Relaxed structures from a DFT study of the aqueous cleavage of the Si-N bond of Si(OH)3-N(SiH3)2 (a cluster model of silicon nitride) by HF with H3O⁺; 3 further explicit waters, its parts already together

They can include metastable forms and fragments. Learned potentials proposed many of the starting structures.

The reactants' complex (1 F, 19 H, 1 N, 7 O and 3 Si atoms, charge +1, singlet), relaxed in B3LYP-D4 in a continuum of water:
31
pbc="F F F"
O -0.256 0.924 0.454
Si 0.073 -0.032 -0.847
O 1.474 0.459 -1.497
O 0.153 -1.547 -0.174
N -1.083 0.028 -2.104
Si -0.658 0.657 -3.686
Si -2.724 -0.53 -1.849
F 1.626 -0.675 3.453
O -0.222 -1.808 2.429
O -2.099 0.061 2.268
O 1.817 1.292 2.072
O 3.607 0.94 0.175
H -0.991 0.676 1.071
H 2.272 0.614 -0.937
H 0.221 -2.328 -0.744
H 0.407 -0.148 -4.327
H -1.891 0.569 -4.508
H -0.222 2.071 -3.613
H -2.878 -0.858 -0.412
H -3.694 0.527 -2.221
H -3.01 -1.738 -2.662
H 1.774 0.43 2.704
H -0.025 -1.829 1.444
H -0.999 -1.178 2.504
H 0.616 -1.324 2.908
H -2.302 0.625 3.032
H -2.958 -0.215 1.907
H 2.591 1.181 1.436
H 0.997 1.247 1.491
H 4.228 0.201 0.289
H 4.156 1.707 -0.059

The products' complex (1 F, 19 H, 1 N, 7 O and 3 Si atoms, charge +1, singlet), relaxed in B3LYP-D4 in a continuum of water:
31
pbc="F F F"
O 1.205 0.629 -1.168
Si 2.041 1.356 0.003
O 2.272 0.137 1.071
O 1.411 2.706 0.611
N 0.42 -1.951 0.501
Si 0.527 -2.344 -1.284
Si 0.593 -3.334 1.678
F 3.489 1.807 -0.542
O -2.359 1.502 -0.49
O -1.03 2.686 1.583
O -2.038 -0.828 0.92
O -0.678 1.812 -2.653
H 0.555 1.107 -1.745
H 2.753 0.27 1.901
H 0.482 2.712 0.996
H -0.441 -1.499 -1.999
H 0.138 -3.771 -1.359
H 1.929 -2.162 -1.691
H 1.826 -4.05 1.297
H -0.612 -4.166 1.51
H 0.684 -2.725 3.018
H 1.128 -1.221 0.743
H -3.268 1.758 -0.708
H -1.833 1.625 -1.315
H -0.52 -1.477 0.682
H -1.591 2.333 0.849
H -1.359 3.583 1.752
H -2.149 -0.557 1.844
H -2.168 -0.001 0.393
H -0.895 1.333 -3.47
H -0.514 2.729 -2.929

An intermediate (1 F, 19 H, 1 N, 7 O and 3 Si atoms, charge +1, singlet), relaxed in B3LYP-D4 in a continuum of water:
31
pbc="F F F"
O 1.258 -0.44 -1.974
Si -0.371 -0.09 -2.137
O -1.476 -1.275 -2.494
O -0.884 1.407 -1.603
N -0.552 -0.724 -0.237
Si 0.453 -2.197 0.115
Si -2.278 -0.925 0.279
F -0.212 0.416 -3.745
O 0.571 -0.428 3.141
O 1.311 1.665 1.802
O 2.786 1.008 -0.18
O -0.747 2.735 0.758
H 1.772 -0.398 -2.795
H -1.744 -1.33 -3.423
H -0.86 2.267 -0.107
H 0.413 -3.083 -1.061
H -0.195 -2.876 1.261
H 1.816 -1.78 0.48
H -2.295 -0.696 1.742
H -2.673 -2.315 -0.02
H -3.134 0.059 -0.404
H -0.156 0.035 0.334
H -0.394 -0.471 3.244
H -0.967 2.073 -2.302
H 0.919 -0.426 4.048
H 1.024 0.844 2.329
H 1.906 1.366 1.015
H 2.277 0.463 -0.827
H 3.534 0.455 0.093
H 0.46 2.103 1.408
H -1.56 2.56 1.259
